Relaxed surfaces of TlErTe2 (R-3m)

Miller indices refer to the conventional cell with roughly a = 4.4 Å, c = 24.5 Å. A slab's termination, or an adsorbate's site, needn't be the most stable one. Unless it was free, the lattice is the bulk crystal's, which may come from another functional.

A (10-14) slab (5 Er, 10 Te and 5 Tl atoms), relaxed in r2SCAN+rVV10:
20
Lattice="4.3683 0 0 0 9.5359 0 0 0 28.4387" pbc="T T F"
Te 0 6.18 7.606
Tl 2.184 3.508 7.762
Te 0 0.784 7.893
Er 2.184 8.196 8.064
Tl 0 5.624 10.898
Er 0 0.856 10.961
Te 2.184 8.227 10.968
Te 2.184 2.968 11.12
Te 0 0.656 14.009
Er 2.184 2.767 14.219
Tl 2.184 7.535 14.219
Te 0 4.878 14.43
Te 2.184 2.566 17.319
Er 0 4.677 17.477
Te 2.184 6.843 17.471
Tl 0 9.445 17.541
Er 2.184 6.873 20.375
Te 0 4.75 20.546
Tl 2.184 2.025 20.677
Te 0 8.89 20.832

A (0001) slab (4 Er, 8 Te and 4 Tl atoms), relaxed in r2SCAN+rVV10:
16
Lattice="4.3683 0 0 0 7.5662 0 0 0 31.4651" pbc="T T F"
Tl 0 0.05 8.021
Te 0 2.556 9.95
Te 2.184 6.279 9.953
Er 2.184 1.28 11.643
Er 0 5.024 11.72
Te 0 -0.001 13.39
Te 2.184 3.782 13.423
Tl 2.184 6.331 15.682
Tl 0 2.496 15.783
Te 0 5.045 18.042
Te 2.184 1.262 18.075
Er 2.184 3.803 19.746
Er 0 7.547 19.822
Te 0 2.549 21.512
Te 2.184 6.271 21.515
Tl 2.184 1.211 23.444

A (10-17) slab (12 Er, 24 Te and 12 Tl atoms), relaxed in r2SCAN+rVV10:
48
Lattice="8.7367 0 0 -2.1842 11.9754 0 0 0 30.6189" pbc="T T F"
Tl 6.55 11.606 7.859
Te 0.004 9.359 8.501
Te 4.366 9.353 8.5
Er 2.181 7.349 9.205
Er 6.557 7.373 9.221
Te 0.004 5.291 9.258
Te 4.366 5.297 9.268
Tl 2.21 2.876 10.177
Tl 6.526 2.865 10.216
Te 0 0.308 11.046
Te 4.369 0.302 11.022
Er 4.352 10.224 11.45
Er 0.017 10.226 11.454
Te 2.184 8.11 12.005
Te 6.554 8.132 12.02
Tl -0.008 5.575 12.638
Tl 4.377 5.581 12.651
Te 2.179 3.077 13.584
Te 6.558 3.078 13.603
Er 4.372 0.971 13.995
Er -0.004 0.976 14.054
Te -0.001 10.868 14.438
Te 4.37 10.864 14.437
Tl 2.179 8.36 15.308
Tl 6.557 8.371 15.311
Te 0.001 5.863 16.181
Te 4.367 5.867 16.182
Er 2.188 3.78 16.565
Er 6.548 3.786 16.624
Te 0.005 1.679 17.035
Te 4.363 1.678 17.016
Tl 0.008 11.157 17.981
Tl 4.36 11.151 17.968
Te 2.183 8.599 18.599
Te 6.553 8.622 18.614
Er -0.017 6.505 19.165
Er 4.385 6.507 19.169
Te 2.184 4.448 19.573
Te 6.552 4.454 19.597
Tl -0.026 1.881 20.442
Tl 4.395 1.891 20.403
Er 2.179 9.358 21.398
Er 6.556 9.382 21.414
Te -0.004 11.44 21.361
Te 4.371 11.434 21.351
Te -0.004 7.373 22.118
Te 4.37 7.379 22.119
Tl 2.187 5.126 22.76

A (10-11) slab (8 Er, 16 Te and 8 Tl atoms), relaxed in r2SCAN+rVV10:
32
Lattice="8.4764 0 0 2.2512 8.4417 0 0 0 30.232" pbc="T T F"
Tl 2.657 8.347 7.636
Te 3.081 1.432 8.46
Te 4.186 5.671 8.46
Er 5.204 3.146 9.702
Er 6.317 7.345 9.701
Te 6.623 0.503 10.384
Te 7.712 4.716 10.415
Tl 1.184 1.987 11.191
Tl 2.284 6.129 11.198
Te 4.073 3.428 12.362
Te 5.189 7.665 12.367
Er 6.545 5.043 13.243
Er 5.423 0.807 13.256
Te 7.765 2.451 14.242
Te 8.9 6.668 14.237
Tl 2.25 3.914 15.119
Tl 3.378 8.148 15.113
Te 4.089 1.17 15.99
Te 5.205 5.394 15.995
Er 6.431 2.813 16.976
Er 7.559 7.019 16.989
Te 7.78 0.193 17.87
Te 8.915 4.397 17.865
Tl 2.193 1.633 19.041
Tl 3.344 5.933 19.034
Te 5.23 3.117 19.848
Te 6.392 7.346 19.817
Er 6.649 0.474 20.53
Er 7.788 4.717 20.531
Te 8.772 2.188 21.772
Te 9.919 6.391 21.772
Tl 2.971 3.715 22.596

A (01-12) slab (4 Er, 8 Te and 4 Tl atoms), relaxed in r2SCAN+rVV10:
16
Lattice="4.3683 0 0 0 8.4764 0 0 0 29.5489" pbc="T T F"
Te 0 1.124 7.632
Tl 0 6.805 9.012
Er 2.184 1.85 9.48
Te 0 3.31 11.1
Te 2.184 7.971 11.261
Er 0 0.905 12.976
Tl 2.184 4.995 12.978
Te 2.184 2.097 14.696
Te 0 6.977 14.853
Tl 0 4.078 16.571
Er 2.184 8.169 16.573
Te 0 1.102 18.288
Te 2.184 5.763 18.449
Er 0 7.224 20.068
Tl 2.184 2.268 20.536
Te 2.184 7.95 21.917

A (21-34) slab (8 Er, 16 Te and 8 Tl atoms), relaxed in r2SCAN+rVV10:
32
Lattice="8.4764 0 0 2.2512 11.3362 0 0 0 25.1597" pbc="T T F"
Te 3.132 7.72 7.462
Tl 9.727 10.717 7.625
Te 5.367 2.424 7.659
Er 4.372 5.137 8.14
Te 1.771 0.41 8.946
Tl 8.154 3.335 9.075
Te 6.693 6.362 9.304
Er 5.117 9.003 9.299
Tl 9.784 7.383 10.241
Er 4.198 1.669 10.34
Te 7.711 10.238 10.392
Te 2.922 4.464 10.549
Tl 0.128 0.038 11.77
Te 4.022 8.411 11.95
Te 6.583 2.855 11.965
Er 5.355 5.62 11.993
Te 3.02 1.13 13.195
Te 7.832 6.91 13.21
Er 6.499 9.701 13.167
Tl 0.998 3.947 13.389
Te 8.932 10.857 14.61
Er 5.404 2.316 14.819
Te 4.142 5.083 14.768
Tl 2.069 7.938 14.919
Er 6.736 6.318 15.861
Te 5.161 8.959 15.856
Tl 1.448 0.65 16.085
Te 7.831 3.575 16.213
Er 7.481 10.184 17.019
Te 4.235 1.561 17.5
Tl 2.127 4.604 17.535
Te 8.721 7.601 17.698

A (20-25) slab (14 Er, 28 Te and 14 Tl atoms), relaxed in r2SCAN+rVV10 with the first 18 atoms held:
56
Lattice="8.7367 0 0 -2.1842 17.3699 0 0 0 27.6177" pbc="T T F"
Er 2.184 6.059 12.046
Er 6.553 6.059 12.046
Te 0 8.123 12.596
Te 4.368 8.123 12.596
Tl 2.184 10.745 12.928
Tl 6.553 10.745 12.928
Te 0 13.367 13.26
Te 4.368 13.367 13.26
Er 2.184 15.431 13.809
Er 6.553 15.431 13.809
Te 2.184 0.125 14.358
Te 6.553 0.125 14.358
Tl 0 2.746 14.69
Tl 4.368 2.746 14.69
Te 2.184 5.368 15.022
Te 6.553 5.368 15.022
Er 0 7.432 15.571
Er 4.368 7.432 15.571
Tl 0 0.413 7.529
Te 2.177 2.711 7.88
Te 6.56 2.711 7.88
Er 0.001 4.558 8.763
Er 4.368 4.566 8.762
Te 2.194 6.679 9.058
Te 6.543 6.678 9.057
Tl -0.004 9.396 9.42
Tl 4.372 9.383 9.422
Te 2.183 12.031 9.622
Te 6.553 12.038 9.642
Er 0.011 13.918 10.423
Er 4.357 13.917 10.423
Te 6.552 16.067 10.716
Te 2.185 16.042 10.786
Tl 2.223 1.356 10.938
Tl 6.514 1.356 10.938
Te 0 3.945 11.614
Te 4.368 3.952 11.607
Te 2.184 9.546 16.004
Te 6.553 9.539 16.011
Tl -0.039 12.135 16.68
Tl 4.407 12.135 16.679
Te 6.552 14.82 16.832
Te 2.185 14.794 16.902
Er -0.011 16.943 17.195
Er 4.38 16.944 17.195
Te 0.001 1.461 17.996
Te 4.368 1.454 17.976
Tl 2.188 4.095 18.198
Tl 6.549 4.108 18.196
Te -0.01 6.812 18.56
Te 4.378 6.813 18.561
Er 2.184 8.933 18.855
Er 6.553 8.926 18.855
Te 0.007 10.78 19.738
Te 4.361 10.78 19.737
Tl 2.185 13.078 20.089

A (31-42) slab (10 Er, 20 Te and 10 Tl atoms), relaxed in r2SCAN+rVV10:
40
Lattice="8.4764 0 0 3.974 15.093 0 0 0 25.785" pbc="T T F"
Te 9.534 5.27 7.472
Tl 5.46 10.96 8.15
Te 5.355 1.685 8.588
Er 3.177 3.663 8.618
Te 8.168 9.401 8.619
Tl 8.238 0.128 9.243
Er 10.276 7.419 9.375
Te 6.911 13.37 9.679
Tl 7.391 4.155 9.824
Te 4.404 5.899 9.944
Er 9.114 11.509 10.501
Te 3.221 9.853 10.686
Te 1.762 2.423 10.85
Er 4.228 0.571 11.149
Tl 6.366 8.326 11.246
Te 10.578 13.875 11.795
Te 9.123 6.493 11.9
Tl 5.199 12.319 12.269
Er 3.075 4.728 12.458
Te 5.526 2.919 12.726
Te 8.05 10.613 13.059
Er 10.501 8.805 13.327
Tl 8.378 1.213 13.516
Te 4.453 7.04 13.885
Te 6.972 14.75 13.99
Tl 7.21 5.206 14.539
Er 9.348 12.962 14.636
Te 3.337 11.109 14.935
Te 1.879 3.679 15.099
Er 4.462 2.023 15.284
Te 9.173 7.633 15.841
Tl 6.185 9.378 15.961
Te 6.665 0.162 16.106
Er 3.3 6.113 16.41
Tl 5.338 13.405 16.542
Te 5.408 4.131 17.166
Er 10.399 9.869 17.167
Te 8.221 11.848 17.197
Tl 8.116 2.573 17.635
Te 4.042 8.263 18.313

A (12-38) slab (8 Er, 16 Te and 8 Tl atoms), relaxed in r2SCAN+rVV10 with the first 16 atoms held:
32
Lattice="9.5359 0 0 -4.0023 10.8425 0 0 0 26.6662" pbc="T T F"
Te -1.107 5.751 11.265
Tl 3.532 0.424 11.393
Er 8.3 0.424 11.393
Te 4.169 5.939 11.52
Te -3.108 9.413 12.559
Tl 1.531 4.085 12.686
Er 6.299 4.085 12.686
Te 2.168 9.6 12.814
Te 8.429 2.231 13.852
Tl -0.47 7.746 13.98
Er 4.298 7.746 13.98
Te 4.169 2.419 14.107
Te 6.428 5.893 15.146
Tl 1.531 0.565 15.273
Er 6.299 0.565 15.273
Te 2.168 6.08 15.401
Te 6.622 5.835 7.623
Tl 4.016 4.215 8.612
Te 4.398 9.521 8.938
Er -1.346 3.878 9.138
Te 0.9 2.192 9.979
Tl 1.97 7.933 9.983
Er 6.181 7.499 10.074
Te 6.068 2.245 10.241
Te 4.53 9.586 16.426
Er 4.417 4.333 16.592
Tl -0.908 3.899 16.683
Te 0.161 9.64 16.688
Er 2.408 7.954 17.528
Te 6.199 2.311 17.728
Tl 6.582 7.616 18.054
Te 3.976 5.996 19.043

A (01-11) slab (9 Er, 18 Te and 9 Tl atoms), relaxed in r2SCAN+rVV10 with the first 15 atoms held:
36
Lattice="4.3683 0 0 -2.1842 24.5706 0 0 0 28.2708" pbc="T T F"
Te 0 12.921 11.909
Tl 2.184 23.406 12.266
Te 2.184 9.32 12.624
Er 0 19.213 12.889
Te 0 4.536 13.155
Tl 2.184 15.021 13.512
Te 2.184 0.936 13.87
Er 0 10.829 14.135
Te 2.184 20.723 14.401
Tl 2.184 6.637 14.758
Te 0 17.122 15.116
Er 0 2.445 15.381
Te 2.184 12.338 15.647
Tl 0 22.823 16.004
Te 0 8.738 16.362
Te 0 18.727 7.514
Tl 0 24.347 8.739
Te 0 10.299 8.757
Er 2.184 19.71 9.234
Tl 0 16.152 9.306
Te 0 1.736 10.064
Er 2.184 11.336 10.48
Tl 0 7.807 10.591
Te 0 21.424 10.611
Te 2.184 17.646 11.325
Er 2.184 2.925 11.812
Er 2.184 18.834 16.608
Te 2.184 4.052 16.868
Te 0 0.336 17.504
Tl 0 13.922 17.644
Er 2.184 10.338 17.806
Te 0 20.114 18.068
Er 2.184 1.935 18.96
Tl 0 5.522 18.954
Te 0 11.393 19.49
Te 0 2.961 20.673

A (11-26) slab (7 Er, 14 Te and 7 Tl atoms), relaxed in r2SCAN+rVV10:
28
Lattice="7.5662 0 0 2.5221 9.1963 0 0 0 28.4498" pbc="T T F"
Te 5.201 7.515 7.587
Tl 6.14 4.577 8.355
Er 7.607 8.474 8.859
Te 7.428 0.995 9.198
Te 8.86 5.978 9.578
Er 3.796 7.676 10.256
Tl 2.414 2.94 10.359
Te 6.275 9.1 11.348
Te 5.033 5.066 11.454
Tl 6.314 1.89 12.19
Er 7.587 6.498 12.357
Te 2.54 8.032 13.088
Te 1.277 3.949 13.371
Tl 2.522 0.896 14.225
Er 3.783 5.494 14.225
Te 6.289 7.04 15.079
Te 5.026 2.957 15.362
Er 7.545 4.49 16.093
Tl 8.819 9.098 16.26
Te 2.533 5.923 16.996
Te 1.292 1.889 17.102
Tl 5.152 8.049 18.09
Er 3.77 3.313 18.194
Te 6.272 5.011 18.872
Te 5.183 0.797 19.251
Er 7.525 2.514 19.591
Tl 8.992 6.411 20.095
Te 2.365 3.474 20.863

A (1 2 -3 11) slab (9 Er, 18 Te and 9 Tl atoms), relaxed in r2SCAN+rVV10 with the first 13 atoms held:
36
Lattice="10.4888 0 0 4.5483 10.625 0 0 0 27.5549" pbc="T T F"
Tl 3.212 6.707 11.977
Te 7.429 10.29 12.44
Er 6.637 3.445 12.577
Te 10.392 7.225 12.715
Tl 10.062 0.183 13.177
Te 3.791 3.765 13.64
Er 7.546 7.546 13.777
Te 6.754 0.701 13.915
Tl 10.971 4.283 14.377
Te 4.7 7.866 14.84
Er 3.908 1.021 14.978
Te 7.663 4.801 15.115
Tl 11.881 8.384 15.578
Te 9.573 4.034 7.878
Te 9.458 8.426 8.826
Er 8.464 1.87 9.394
Tl 6.427 8.98 9.476
Te 5.637 2.111 10.038
Er 9.232 5.827 10.15
Te 13.296 9.706 10.329
Tl 2.465 2.557 10.827
Er 10.383 9.886 11.193
Te 6.484 6.197 11.259
Te 9.513 3.154 11.774
Te 1.019 1.256 15.929
Er 4.724 5.222 16.304
Te 8.646 8.88 16.377
Tl 8.093 1.924 16.544
Te 12.343 5.389 17.33
Er 5.904 9.17 17.383
Te 4.962 2.36 17.557
Tl 8.683 5.986 18.012
Er 2.159 2.619 18.187
Te 5.67 6.616 18.746
Tl 9.307 10.255 19.376
Te 1.726 0.245 19.848
